Relaxed surfaces of Hf3TiO8 (P-1)

Miller indices refer to the conventional cell with roughly a = 5.1 Å, b = 5.3 Å, c = 10.2 Å, alpha = 90.7°, beta = 90.7°, gamma = 99.6°. A slab's termination, or an adsorbate's site, needn't be the most stable one. Unless it was free, the lattice is the bulk crystal's, which may come from another functional.

A (-112) slab with H added as an adsorbate (1 H, 18 Hf, 48 O and 6 Ti atoms, net moment 1 μB), relaxed in RPBE with the first 46 atoms held:
73
Lattice="6.8595 0 0 -0.7833 13.0682 0 0 0 23.6975" pbc="T T F"
O 4.762 9.912 6.095
O 1.639 3.387 6.19
O 4.381 4.422 6.546
O 3.014 7.541 6.66
O 0.76 10.641 6.687
O 0.065 1.03 6.782
O 3.003 11.825 7.123
O 3.14 1.193 7.177
Ti 0.209 3.235 7.164
O 6.206 7.817 7.194
Hf 2.917 9.722 7.158
O -0.083 5.263 7.268
Ti 5.976 9.751 7.337
Hf 4.714 6.186 7.374
Hf 0.95 12.648 7.354
Hf 5.109 0.336 7.636
Hf 3.199 3.232 7.676
Hf 1.264 6.84 7.685
O 5.842 11.947 8.143
O 5.179 2.363 8.281
O 2.79 5.528 8.341
O 1.571 8.793 8.442
O 1.232 3.026 8.65
O 4.33 9.524 8.593
O 1.273 12.528 9.342
O 4.975 5.976 9.396
O 4.776 0.067 9.719
O 0.919 6.671 9.732
O 3.409 3.475 9.86
O -0.359 10.074 9.976
Hf -0.692 12.239 10.219
Ti 3.189 5.824 10.296
Hf 4.978 2.156 10.444
O 0.139 1.207 10.457
Hf 1.082 8.702 10.498
O 3.17 7.636 10.559
O 2.518 10.35 10.639
O 6.333 3.711 10.741
Hf 4.606 9.284 10.699
Hf 1.494 2.762 10.754
Ti 2.499 12.162 10.901
Hf 6.381 5.747 10.978
O 6.047 7.912 11.221
O 3.063 1.443 11.338
O 1.695 4.851 11.479
O 4.769 11.315 11.465
O 0.696 12.006 11.85
O 4.42 5.479 11.873
O 5.315 1.725 12.486
O 1.358 8.423 12.624
O 4.081 9.17 12.742
O 1.128 2.629 12.991
O 2.922 12.447 12.977
O -0.163 5.981 13.065
Hf 3.456 1.648 13.549
Hf 1.399 4.625 13.542
Hf 4.402 11.068 13.488
Hf 4.683 5.429 13.844
Hf 1.01 11.759 13.817
Ti 6.524 1.346 13.883
Ti -0.267 8.223 13.863
O 3.37 3.704 13.958
O -0.496 10.094 13.98
O 5.804 12.516 13.999
O 2.68 6.143 14.103
Hf 2.76 8.279 14.067
O 1.983 0.574 14.54
O 4.883 7.397 14.506
O 2.665 10.383 14.574
O 6.365 4.314 14.826
O 5.083 1.582 14.947
O 0.929 8.036 15.126
H 6.126 3.569 15.408

A (-112) slab with H added as an adsorbate (1 H, 18 Hf, 48 O and 6 Ti atoms, net moment 1 μB), relaxed in RPBE with the first 46 atoms held:
73
Lattice="6.8595 0 0 -0.7833 13.0682 0 0 0 23.6975" pbc="T T F"
O 4.762 9.912 6.095
O 1.639 3.387 6.19
O 4.381 4.422 6.546
O 3.014 7.541 6.66
O 0.76 10.641 6.687
O 0.065 1.03 6.782
O 3.003 11.825 7.123
O 3.14 1.193 7.177
Ti 0.209 3.235 7.164
O 6.206 7.817 7.194
Hf 2.917 9.722 7.158
O -0.083 5.263 7.268
Ti 5.976 9.751 7.337
Hf 4.714 6.186 7.374
Hf 0.95 12.648 7.354
Hf 5.109 0.336 7.636
Hf 3.199 3.232 7.676
Hf 1.264 6.84 7.685
O 5.842 11.947 8.143
O 5.179 2.363 8.281
O 2.79 5.528 8.341
O 1.571 8.793 8.442
O 1.232 3.026 8.65
O 4.33 9.524 8.593
O 1.273 12.528 9.342
O 4.975 5.976 9.396
O 4.776 0.067 9.719
O 0.919 6.671 9.732
O 3.409 3.475 9.86
O -0.359 10.074 9.976
Hf -0.692 12.239 10.219
Ti 3.189 5.824 10.296
Hf 4.978 2.156 10.444
O 0.139 1.207 10.457
Hf 1.082 8.702 10.498
O 3.17 7.636 10.559
O 2.518 10.35 10.639
O 6.333 3.711 10.741
Hf 4.606 9.284 10.699
Hf 1.494 2.762 10.754
Ti 2.499 12.162 10.901
Hf 6.381 5.747 10.978
O 6.047 7.912 11.221
O 3.063 1.443 11.338
O 1.695 4.851 11.479
O 4.769 11.315 11.465
O 0.664 12.089 11.809
O 4.446 5.447 11.898
O 5.217 1.938 12.573
O 1.399 8.461 12.649
O 4.062 9.241 12.774
O 1.289 2.566 12.91
O -0.112 6.033 13.094
O 2.813 12.283 13.104
Hf 3.26 1.698 13.546
Hf 1.391 4.567 13.531
Hf 4.485 11.149 13.501
Hf 4.776 5.318 13.846
Hf 0.743 11.974 13.776
Ti -0.173 8.217 13.878
O 5.716 12.786 13.861
O 3.336 3.704 14.041
O -0.45 10.225 14.045
Ti 6.237 1.83 14.063
O 2.722 6.101 14.099
Hf 2.878 8.13 14.061
O 6.413 3.856 14.432
O 4.943 7.325 14.492
O 1.981 0.619 14.697
O 4.821 1.547 15.041
O 3.244 10.115 15.049
O 1.046 8.089 15.144
H 3.151 10.297 15.995

A (-112) slab (18 Hf, 48 O and 6 Ti atoms), relaxed in RPBE with the first 46 atoms held:
72
Lattice="6.8595 0 0 -0.7833 13.0682 0 0 0 23.6975" pbc="T T F"
O 4.762 9.912 6.095
O 1.639 3.387 6.19
O 4.381 4.422 6.546
O 3.014 7.541 6.66
O 0.76 10.641 6.687
O 0.065 1.03 6.782
O 3.003 11.825 7.123
O 3.14 1.193 7.177
Ti 0.209 3.235 7.164
O 6.206 7.817 7.194
Hf 2.917 9.722 7.158
O -0.083 5.263 7.268
Ti 5.976 9.751 7.337
Hf 4.714 6.186 7.374
Hf 0.95 12.648 7.354
Hf 5.109 0.336 7.636
Hf 3.199 3.232 7.676
Hf 1.264 6.84 7.685
O 5.842 11.947 8.143
O 5.179 2.363 8.281
O 2.79 5.528 8.341
O 1.571 8.793 8.442
O 1.232 3.026 8.65
O 4.33 9.524 8.593
O 1.273 12.528 9.342
O 4.975 5.976 9.396
O 4.776 0.067 9.719
O 0.919 6.671 9.732
O 3.409 3.475 9.86
O -0.359 10.074 9.976
Hf -0.692 12.239 10.219
Ti 3.189 5.824 10.296
Hf 4.978 2.156 10.444
O 0.139 1.207 10.457
Hf 1.082 8.702 10.498
O 3.17 7.636 10.559
O 2.518 10.35 10.639
O 6.333 3.711 10.741
Hf 4.606 9.284 10.699
Hf 1.494 2.762 10.754
Ti 2.499 12.162 10.901
Hf 6.381 5.747 10.978
O 6.047 7.912 11.221
O 3.063 1.443 11.338
O 1.695 4.851 11.479
O 4.769 11.315 11.465
O 0.714 12.009 11.801
O 4.415 5.457 11.855
O 5.239 1.89 12.547
O 1.358 8.464 12.605
O 4.118 9.194 12.756
O 1.289 2.555 12.918
O 2.899 12.459 12.855
O -0.153 6.042 13.054
Hf 3.272 1.685 13.522
Hf 4.426 11.146 13.513
Hf 1.362 4.583 13.561
Hf 4.74 5.337 13.844
Hf 0.978 11.798 13.822
Ti -0.289 8.235 13.86
O 5.769 12.729 13.927
Ti 6.262 1.676 14.032
O 3.331 3.725 14.02
Hf 2.77 8.263 14.038
O -0.518 10.173 14.004
O 2.685 6.163 14.072
O 6.404 3.893 14.415
O 4.93 7.346 14.512
O 2.675 10.448 14.537
O 2.09 0.495 14.651
O 4.832 1.53 15.007
O 0.926 8.075 15.102

A (102) slab (18 Hf, 48 O and 6 Ti atoms), relaxed in r2SCAN:
72
Lattice="5.2597 0 0 1.4906 14.3751 0 0 0 24.412" pbc="T T F"
O 1.847 3.089 7.61
O 2.656 10.172 7.603
O 4.332 3.12 7.662
O 5.087 10.271 7.683
O 1.51 6.019 7.751
O 4.055 6.78 7.946
O 2.226 13.215 7.871
O 4.83 13.774 7.854
Hf 3.168 1.462 7.978
Hf 3.045 4.797 8.138
Hf 3.877 11.917 8.116
Ti 3.933 8.673 8.158
O 4.832 1.102 9.07
Hf 0.525 2.978 9.198
Hf 1.305 10.168 9.156
Hf 5.717 6.381 9.338
O 5.428 8.439 9.276
Ti 6.477 13.578 9.251
O 2.167 1.59 9.605
O 4.566 4.695 9.599
O 2.817 8.696 9.579
O 5.373 11.939 9.604
O 1.943 4.608 9.847
O 2.751 11.647 9.765
O 2.292 13.908 11.011
O 1.543 6.797 11.106
O 4.104 6.731 11.206
O 4.91 13.991 11.197
O 0.477 2.52 11.262
O 1.32 9.817 11.344
Hf 3.802 12.257 11.443
Ti 2.985 5.045 11.571
Hf 2.187 1.275 11.651
Hf 2.971 8.432 11.65
O 3.991 10.212 11.726
O 3.082 3.117 11.754
O 4.571 4.847 12.686
O 5.48 11.942 12.658
Hf 5.591 6.627 12.762
Ti 5.577 10.013 12.841
Hf 6.374 13.784 12.761
Hf 4.76 2.802 12.969
O 1.982 5.242 13.068
O 3.652 1.067 13.215
O 4.458 8.328 13.206
O 2.825 12.539 13.15
O 1.759 8.261 13.306
O 1.01 1.151 13.401
O 0.552 3.411 14.647
O 1.359 10.451 14.565
O 3.189 3.12 14.808
O 5.745 6.363 14.833
O 3.996 10.364 14.813
O 6.395 13.469 14.807
O 3.134 6.62 15.136
Hf 2.845 8.678 15.074
Ti 2.085 1.481 15.161
Hf 2.777 12.081 15.214
Hf 1.997 4.891 15.256
O 3.73 13.957 15.342
Hf 4.685 3.141 16.296
Ti 4.629 6.386 16.254
Hf 5.517 10.261 16.274
Hf 5.394 13.597 16.434
O 1.076 1.843 16.541
O 4.507 8.279 16.466
O 3.732 1.285 16.558
O 3.475 4.788 16.729
O 1.793 9.04 16.661
O 4.23 11.938 16.75
O 0.646 4.887 16.809
O 1.456 11.969 16.802

A (112) slab (24 Hf, 64 O and 8 Ti atoms), relaxed in r2SCAN:
96
Lattice="7.846 0 0 -0.2663 12.305 0 0 0 25.6058" pbc="T T F"
O 1.778 3.434 7.149
O 6.495 2.488 7.555
O 2.92 5.859 7.71
O 6.584 11.639 7.673
O 5.798 8.828 7.814
O 2.45 8.514 7.926
Hf 5.613 0.798 8.15
O -0.024 5.701 8.057
O 3.661 11.623 8.185
Hf 0.166 3.603 8.264
Hf 3.285 3.93 8.3
O 3.709 1.853 8.432
Ti 1.721 6.927 8.454
Hf 3.991 9.57 8.679
Hf 6.178 6.936 8.768
Hf 7.192 10.113 8.795
Ti 2.434 0.425 8.941
O 5.137 5.064 9.065
O 0.902 1.634 9.207
O 0.034 8.05 9.161
O 1.119 11.159 9.168
O 1.877 4.17 9.614
O 4.587 7.811 9.744
O 5.626 10.548 9.928
O 5.934 1.073 10.064
O 7.08 3.61 10.271
O 2.057 6.821 10.365
O 3.064 9.708 10.477
O 2.869 0.339 10.702
O 6.648 6.372 10.697
Ti 5.704 4.705 10.831
O 4.173 3.44 10.944
Hf -0.03 1.75 11.039
O -0.106 9.628 11.056
Hf 1.573 10.746 11.313
Hf 0.355 7.593 11.386
Hf 4.474 1.496 11.454
Hf 2.364 4.727 11.503
O -0.203 12.09 11.547
Hf 3.688 7.955 11.585
Ti 6.127 10.811 11.75
O 4.105 5.874 11.833
O 1.383 2.872 11.994
O 5.216 9.172 12.161
O 4.705 11.887 12.327
O 6.219 2.071 12.409
O 0.957 5.807 12.42
O 1.933 8.652 12.495
O 6.231 4.758 13.11
O 7.207 7.603 13.186
O 1.944 11.339 13.196
O 3.459 1.523 13.279
O 2.948 4.238 13.445
O 6.781 10.538 13.612
O 4.059 7.536 13.773
Ti 2.037 2.599 13.856
Hf 4.476 5.455 14.021
O 0.521 1.32 14.058
Hf 5.8 8.683 14.102
Hf -0.037 5.817 14.22
Hf 3.69 11.914 14.151
Hf 6.59 2.664 14.293
O 0.424 3.782 14.55
Hf 0.348 11.659 14.566
O 3.991 9.97 14.662
Ti 2.46 8.705 14.775
O 5.561 0.766 14.904
O 1.516 7.038 14.909
O 5.1 3.702 15.128
O 6.107 6.589 15.241
O 1.084 9.8 15.335
O 2.496 0.032 15.542
O 2.538 2.862 15.678
O 3.577 5.599 15.862
O 6.287 9.24 15.992
O 7.045 2.251 16.438
O 0.284 5.36 16.445
O 7.262 11.775 16.399
O 3.026 8.346 16.541
Ti 5.996 0.68 16.665
Hf 0.972 3.297 16.81
Hf 1.986 6.473 16.837
Hf 4.173 3.84 16.926
Ti 6.443 6.483 17.152
O 4.454 11.557 17.174
Hf 4.879 9.48 17.306
Hf 0.151 9.807 17.342
O 4.503 1.787 17.421
Hf 2.817 0.307 17.456
O 0.342 7.709 17.549
O 5.714 4.896 17.679
O 2.366 4.582 17.792
O 1.58 1.771 17.933
O 5.244 7.551 17.895
O 1.669 10.922 18.051
O 6.386 9.976 18.457

A (112) slab (36 Hf, 96 O and 12 Ti atoms), relaxed in r2SCAN:
144
Lattice="7.846 0 0 -0.2663 12.305 0 0 0 31.1405" pbc="T T F"
O 2.022 3.051 7.46
O 6.625 2.23 7.728
O 6.699 11.454 7.673
O 3.031 5.631 7.844
O 5.834 8.655 7.814
O 2.504 8.294 7.913
O 0.084 5.514 8.078
O 3.691 11.52 8.177
Hf 5.759 0.542 8.318
Hf 0.314 3.39 8.402
Ti 1.784 6.696 8.483
Hf 4.019 9.418 8.618
Hf 3.449 3.777 8.669
Hf 6.215 6.723 8.79
Hf 7.22 9.912 8.825
O 3.936 1.676 9.041
Ti 2.428 0.301 9.062
O 5.261 4.896 9.127
O 0.06 7.876 9.184
O 1.121 11.052 9.212
O 1.001 1.515 9.507
O 1.859 4.177 9.749
O 4.67 7.687 9.769
O 5.616 10.464 9.877
O 6.167 0.816 10.245
O 7.176 3.493 10.344
O 2.092 6.751 10.421
O 3.053 9.542 10.387
O 6.705 6.197 10.725
O 2.913 0.078 10.791
O 4.127 3.478 10.885
Ti 5.828 4.519 11.017
O -0.144 9.557 11.005
Hf 4.461 1.448 11.254
Hf 1.623 10.574 11.307
Hf -0.01 1.694 11.373
Hf 0.318 7.511 11.357
Hf 3.686 7.861 11.543
Hf 2.366 4.729 11.628
Ti 6.052 10.764 11.737
O 4.12 5.843 11.933
O -0.057 11.974 11.874
O 1.432 2.949 12.094
O 5.108 9.207 12.139
O 6.062 2.327 12.313
O 1.889 8.649 12.45
O 4.797 11.963 12.387
O 0.989 5.856 12.534
O 3.428 1.557 13.097
O 6.207 4.8 13.142
O 7.091 7.61 13.089
O 2.12 11.13 13.197
O 2.996 4.172 13.566
O 6.729 10.435 13.571
O 0.319 1.503 13.688
O 3.94 7.606 13.738
Ti 2.082 2.528 13.935
Hf 4.422 5.55 14.092
Hf 5.718 8.677 14.098
Hf 0.339 11.784 14.08
Hf 3.768 12.094 14.231
Hf 6.485 2.865 14.27
Hf -0.083 5.97 14.291
Ti 2.299 8.915 14.489
O 0.393 3.944 14.674
O 4.057 10.06 14.694
O 5.49 1.119 14.827
O 1.346 7.36 14.855
O 2.267 0.549 15.078
O 5.991 6.74 15.198
O 1.014 10.044 15.225
O 5.121 3.951 15.299
O 3.326 5.726 15.842
O 2.456 2.937 15.942
O 7.167 11.937 15.915
O 6.18 9.128 16.062
O 7.101 2.316 16.286
O 2.958 8.558 16.314
O 4.124 11.922 16.447
O 0.208 5.732 16.466
Ti 6.148 0.761 16.651
Hf 0.684 3.706 16.85
Hf 1.962 6.812 16.871
Hf 4.413 9.888 16.909
Hf 2.729 0.999 17.043
Hf 4.025 4.126 17.048
Hf -0.004 10.198 17.061
Ti 6.365 7.149 17.206
O 4.507 2.07 17.402
O 0.283 8.174 17.452
O 5.451 5.504 17.575
O 1.452 11.546 17.569
O 6.061 10.852 17.943
O 2.24 4.877 17.998
O 5.019 8.12 18.044
O 1.357 2.066 18.051
O 7.459 3.821 18.607
O 6.559 1.028 18.691
O 2.386 7.35 18.828
O 3.384 10.018 18.753
O 3.34 0.469 19.001
O 7.016 6.727 19.047
O 4.327 3.834 19.208
O 0.392 10.008 19.267
Ti 2.129 11.217 19.404
Hf 6.081 4.948 19.513
Hf 4.761 1.815 19.597
Hf 0.283 2.166 19.783
Hf 0.611 7.983 19.767
Hf 6.558 11.407 19.834
Hf 3.986 8.228 19.886
O 0.746 0.12 20.136
Ti 2.619 5.158 20.124
O 4.32 6.199 20.255
O 5.535 9.598 20.35
O 1.742 3.479 20.415
O 6.355 2.925 20.719
O 5.394 0.134 20.753
O 1.271 6.184 20.797
O 2.28 8.86 20.895
O 2.565 11.518 21.263
O 3.777 1.99 21.371
O 6.588 5.5 21.391
O 7.446 8.161 21.633
O 7.06 10.93 21.928
O 0.542 1.801 21.956
O 3.186 4.781 22.014
O 4.511 8.001 22.099
Ti 6.02 9.375 22.079
Hf 0.961 12.069 22.316
Hf 2.232 2.954 22.351
Hf 4.428 0.258 22.522
Hf 4.998 5.9 22.471
Ti 6.663 2.981 22.657
Hf 0.287 6.286 22.738
Hf 2.688 9.135 22.823
O 4.49 10.462 22.963
O 0.517 4.163 23.062
O 5.944 1.382 23.228
O 2.613 1.021 23.326
O 5.416 4.045 23.297
O 1.822 7.447 23.413
O 1.482 10.528 23.468
O 6.425 6.625 23.681

A (010) slab (12 Hf, 32 O and 4 Ti atoms), relaxed in r2SCAN:
48
Lattice="5.0439 0 0 0.1485 10.2022 0 0 0 25.1583" pbc="T T F"
O 4.781 3.716 7.689
O 4.997 9.154 7.674
O 2.285 1.611 7.851
O 2.059 6.594 7.851
Hf 3.705 7.844 8.465
Ti 3.594 2.737 8.609
Hf 0.999 0.288 8.651
Hf 0.937 5.197 8.692
O 2.418 3.982 9.326
O 2.515 9.172 9.251
O 4.326 6.17 9.383
O 4.453 1.264 9.607
O 4.798 3.796 10.262
O 4.806 8.602 10.285
O 1.752 1.021 10.556
O 1.657 6.174 10.565
Hf 3.358 4.974 11.061
Hf 3.476 9.972 11.07
Hf 0.555 2.357 11.435
Ti 0.717 7.44 11.51
O 2.109 8.695 11.888
O 2.076 3.661 11.953
O 4.197 6.452 12.241
O 4.08 1.284 12.3
O 4.363 3.895 12.918
O 4.48 9.063 12.858
O 1.44 6.686 13.205
O 1.407 1.652 13.27
Ti 2.799 2.907 13.649
Hf 2.961 7.99 13.724
Hf 0.04 0.375 14.088
Hf 0.158 5.373 14.097
O 1.86 4.173 14.593
O 1.764 9.326 14.602
O 3.754 1.745 14.873
O 3.762 6.551 14.896
O 4.107 9.083 15.552
O 4.234 4.177 15.776
O 1.098 6.365 15.832
O 1.001 1.175 15.907
Hf 2.579 5.15 16.467
Ti 4.966 7.61 16.549
Hf 2.517 10.059 16.507
Hf 4.855 2.503 16.694
O 1.457 3.753 17.308
O 1.231 8.736 17.307
O 3.563 1.192 17.485
O 3.779 6.631 17.47

A (110) slab (24 Hf, 64 O and 8 Ti atoms), relaxed in r2SCAN:
96
Lattice="7.846 0 0 0.0172 10.2033 0 0 0 28.9016" pbc="T T F"
O 7.068 1.011 7.523
O 4.006 3.791 7.655
Hf 5.618 2.233 7.89
O 3.959 1.139 8.028
O 1.086 3.976 7.979
Ti 2.419 2.845 8.226
O 6.278 3.938 8.707
O 1.188 6.644 8.844
O 1.436 1.459 9.161
O 6.154 9.041 9.186
O 2.958 8.583 9.339
Hf 7.601 0.303 9.366
Hf 7.836 5.088 9.368
Hf 4.497 4.851 9.453
Hf 4.327 9.941 9.53
O 6.048 6.25 9.597
O 5.954 1.52 9.791
O 2.939 3.441 9.861
Ti 1.946 7.387 10.248
O 3.322 6.067 10.638
O 0.453 8.853 10.661
O 0.24 3.676 10.849
O 3.351 0.836 10.928
Hf 6.46 7.77 10.951
Hf 1.893 2.19 11.17
O 5.119 4.018 11.223
O 0.319 6.233 11.22
O 0.078 1.107 11.386
O 5.018 9.161 11.391
Ti 6.396 2.629 11.49
O 2.396 3.753 12.385
O 5.455 6.568 12.431
O 5.411 1.523 12.531
O 2.446 8.762 12.527
Hf 0.665 4.849 12.738
Hf 3.991 5.139 12.74
Hf 3.938 0.04 12.783
Hf 0.66 9.777 12.807
O 7.083 8.349 12.963
O 2.154 1.249 13.13
O 7.037 3.354 13.085
O 2.272 6.132 13.169
O 7.434 0.714 14.179
O 4.288 3.645 14.231
O 7.438 5.916 14.191
Ti 6.14 7.222 14.155
O 4.506 8.756 14.185
Hf 2.698 7.684 14.396
Hf 6.016 2.117 14.505
O 4.207 1.045 14.717
Ti 2.573 2.579 14.747
O 1.276 3.885 14.71
O 4.426 6.156 14.671
O 1.28 9.087 14.723
O 6.442 3.67 15.732
O 1.677 6.448 15.817
O 6.56 8.552 15.772
O 1.631 1.453 15.939
Hf 0.208 0.024 16.094
Hf 4.775 9.762 16.119
Hf 4.722 4.662 16.162
Hf 0.202 4.952 16.163
O 6.268 1.039 16.375
O 3.302 8.278 16.371
O 3.259 3.233 16.471
O 6.317 6.048 16.516
Ti 2.317 7.172 17.412
O 3.695 0.64 17.511
O 0.789 8.694 17.515
O 0.548 3.568 17.682
O 3.595 5.783 17.679
Hf 6.821 7.611 17.732
Hf 2.254 2.031 17.95
O 5.363 8.965 17.973
O 0.628 6.125 18.053
O 0.414 0.948 18.241
O 5.391 3.734 18.263
Ti 6.768 2.414 18.654
O 5.775 6.36 19.041
O 2.76 8.281 19.111
O 2.666 3.551 19.304
Hf 4.217 4.95 19.449
Hf 4.404 10.063 19.372
Hf 0.878 4.713 19.534
Hf 1.112 9.498 19.535
O 5.756 1.218 19.562
O 2.559 0.761 19.716
O 7.277 8.342 19.74
O 7.526 3.157 20.058
O 2.436 5.863 20.194
Ti 6.294 6.956 20.675
O 7.628 5.825 20.923
O 4.755 8.662 20.874
Hf 3.095 7.568 21.011
O 4.708 6.011 21.247
O 1.646 8.79 21.379

A (122) slab (36 Hf, 96 O and 12 Ti atoms), relaxed in r2SCAN:
144
Lattice="11.5325 0 0 3.0553 11.7047 0 0 0 27.5177" pbc="T T F"
O 5.812 7.809 7.343
O 3.908 11.165 7.298
O 4.979 1.983 7.552
Ti 3.451 1.032 7.84
O 3.028 8.536 7.949
O 2.133 2.194 7.962
Hf 4.797 9.413 7.996
O 4.373 5.159 8.125
O 6.516 10.854 8.089
O 12.396 10.493 8.236
Hf 10.987 0.057 8.508
Hf 6.072 6.237 8.471
Hf 5.52 2.795 9.287
O 6.859 4.333 9.32
Hf 13.248 8.895 9.37
O 1.432 4.539 9.519
O 10.284 6.795 9.532
O 8.912 9.955 9.49
Hf 10.822 11.164 9.536
Ti 3.28 5.498 9.586
O 9.322 0.788 9.731
O 3.667 1.107 9.68
O 11.753 1.523 9.674
O 7.586 7.214 9.702
O 6.549 1.126 9.814
O 3.132 10.362 9.781
O 4.891 6.692 9.938
O 5.591 9.266 9.87
Hf 1.904 2.599 9.969
O 2.148 7.015 9.95
O 3.836 3.655 10.109
O 9.669 3.674 10.075
Hf 7.046 10.713 10.134
Ti 9.197 8.115 10.167
O 11.257 9.235 10.193
Hf 11.083 5.122 10.382
Hf 10.269 1.939 11.171
Hf 7.921 4.291 11.256
Hf 6.009 7.707 11.319
O 5.908 2.983 11.48
O 7.521 9.091 11.532
O 11.861 3.31 11.612
O 3.351 5.512 11.583
O 13.336 9.095 11.577
O 5.37 11.168 11.61
O 10.696 11.332 11.553
Ti 3.731 10.322 11.71
O 4.913 0.163 11.81
O 11.091 0.104 11.945
Ti 6.454 1.111 11.926
O 2.658 2.227 11.904
O 8.351 2.356 11.95
O 9.572 5.362 11.871
O 6.75 5.892 11.908
O 11.995 6.166 11.865
O 9.808 8.096 12.042
Hf 2.207 7.119 12.099
O 4.188 8.368 12.096
Hf 4.066 3.707 12.285
Hf 11.384 9.534 12.334
Hf 3.169 0.6 13.176
O 10.426 2.086 13.404
Hf 10.531 6.404 13.37
O 7.73 4.309 13.463
O 6.217 7.729 13.521
Hf 8.205 8.854 13.473
O 4.549 2.071 13.568
Ti 0.863 3.222 13.561
O 3.686 10.262 13.623
O 2.482 4.109 13.738
O 12.046 7.92 13.684
O 12.27 10.76 13.733
O 7.02 1.077 13.833
O 5.051 4.888 13.78
O 9.851 9.941 13.784
O 6.903 10.439 13.895
Hf 10.861 0.143 14.045
O 1.317 1.267 13.997
Ti 6.67 5.775 13.957
O 2.985 6.926 13.95
Hf 8.535 2.593 14.148
O 11.336 4.687 14.055
O 8.64 6.91 14.114
Hf 4.365 8.397 14.342
Hf 3.467 5.29 15.233
Hf 10.737 11.167 15.183
O 3.345 0.629 15.422
Hf 5.326 1.878 15.419
O 9.257 0.901 15.476
O 12.316 3.105 15.61
O 9.494 3.635 15.647
O 10.714 6.64 15.568
O 4.875 6.77 15.614
Ti 12.611 7.886 15.592
O 7.974 8.893 15.573
O 7.071 2.831 15.653
O 2.621 8.834 15.708
Ti 6.858 10.38 15.807
O 4.183 3.485 15.935
O 7.205 5.687 15.906
O 5.219 9.533 15.907
O 8.785 11.606 15.941
O 1.625 6.014 16.038
O 11.425 9.37 15.964
O 3.068 11.61 15.985
Hf 1.524 1.29 16.199
Hf 11.145 4.706 16.261
Hf 8.797 7.057 16.347
Hf 7.982 3.875 17.136
O 10.864 11.467 17.325
Ti 9.869 0.882 17.351
O 3.697 5.342 17.409
O 9.397 5.322 17.442
Hf 3.543 9.989 17.383
Hf 5.629 6.398 17.548
O 5.385 1.982 17.568
O 2.642 2.305 17.58
O 4.998 11.435 17.648
O 12.517 7.871 17.704
O 7.456 10.339 17.736
O 11.48 1.783 17.815
O 7.313 7.474 17.844
O 3.866 7.889 17.838
O 9.744 8.209 17.787
Ti 4.253 3.499 17.932
O 8.781 2.202 17.986
O 6.101 4.457 17.998
Hf 11.299 9.537 17.982
O 13.209 10.746 18.027
Hf 5.818 0.102 18.148
O 12.207 4.664 18.198
Hf 2.014 6.202 18.231
Hf 1.461 2.76 19.047
Hf 8.078 8.94 19.01
O 9.725 10.208 19.281
O 3.16 3.838 19.393
O 4.073 9.847 19.428
Hf 5.792 11.289 19.522
O 4.505 0.46 19.569
O 5.4 6.803 19.556
Ti 4.082 7.965 19.678
O 2.554 7.014 19.966
O 1.721 1.188 20.175
O 6.681 9.537 20.219

A (103) slab (24 Hf, 64 O and 8 Ti atoms), relaxed in r2SCAN:
96
Lattice="5.2597 0 0 2.2942 18.2291 0 0 0 25.9721" pbc="T T F"
O 4.579 1.791 7.225
Hf 4.145 3.706 7.748
O 2.78 5.36 7.695
O 5.293 5.367 7.683
O 3.967 14.756 7.814
O 2.466 8.214 8.369
O 3.817 18.035 8.378
Hf 3.966 6.901 8.497
Hf 2.859 16.198 8.545
O 5.001 8.87 8.613
O 6.603 17.698 8.6
Ti 5.379 1.113 8.719
O 5.594 3.171 8.982
O 3.559 12.172 8.962
O 5.997 12.245 8.985
Hf 1.426 4.916 9.217
Ti 4.777 10.633 9.228
O 2.938 3.398 9.269
Hf 4.78 13.869 9.402
O 6.725 15.057 9.502
O 5.506 6.549 9.887
Hf 1.364 8.256 9.945
O 2.885 6.368 10.148
O 4.092 15.972 10.091
Hf 5.157 17.82 10.068
O 1.53 1.23 10.393
O 4.211 1.231 10.413
O 6.151 10.246 10.415
O 3.514 10.321 10.54
Hf 2.142 11.968 10.451
O 3.388 13.613 11.085
Hf 2.926 2.777 11.216
O 1.396 4.161 11.244
O 6.053 13.56 11.316
O 6.986 17.036 11.254
Ti 1.938 15.167 11.448
O 4.009 4.461 11.685
O 2.31 8.259 11.793
Ti 3.814 6.38 11.937
O 4.855 8.081 11.903
Hf 0.335 0.591 12.027
O 4.512 17.804 12.069
Hf 3.779 9.76 12.538
O 2.192 11.294 12.541
O 4.32 2.161 12.827
O 4.793 11.543 12.816
O 1.714 2.242 12.922
Hf 4.587 13.577 12.943
Hf 5.577 3.953 12.963
O 3.191 15.288 12.984
O 5.371 5.987 13.09
O 5.844 15.369 13.078
O 2.713 6.236 13.364
Hf 1.125 7.77 13.368
O 2.687 17.955 13.836
Hf 4.57 16.939 13.879
O 5.31 9.449 14.003
Ti 6.35 11.15 13.969
O 2.594 9.271 14.113
O 6.155 13.069 14.22
Ti 2.966 2.363 14.458
O 4.111 3.97 14.59
O 3.179 0.494 14.652
O 3.509 13.369 14.662
Hf 1.979 14.753 14.69
O 1.516 3.916 14.82
O 1.39 7.209 15.366
Hf 2.763 5.562 15.455
O 4.013 7.284 15.491
O 3.375 16.3 15.513
O 5.953 16.298 15.493
O 0.812 1.558 15.814
O 2.019 11.162 15.758
Hf 7.301 17.939 15.838
Hf 3.541 9.274 15.96
O 4.658 10.981 16.018
O 3.439 2.473 16.404
Hf 5.384 3.661 16.504
O 1.967 14.132 16.637
Ti 5.388 6.897 16.677
Hf 3.479 12.614 16.689
O 4.167 5.285 16.921
O 1.346 5.357 16.944
O 4.571 14.359 16.924
Ti 4.786 16.417 17.187
O 5.163 8.66 17.293
O 5.856 18.061 17.306
Hf 2.046 1.332 17.361
Hf 6.198 10.629 17.409
O 2.439 9.316 17.537
O 3.382 17.724 17.527
O 0.938 2.774 18.091
O 2.124 12.17 18.21
O 4.871 12.163 18.223
Hf 6.02 13.824 18.157
O 5.585 15.738 18.681
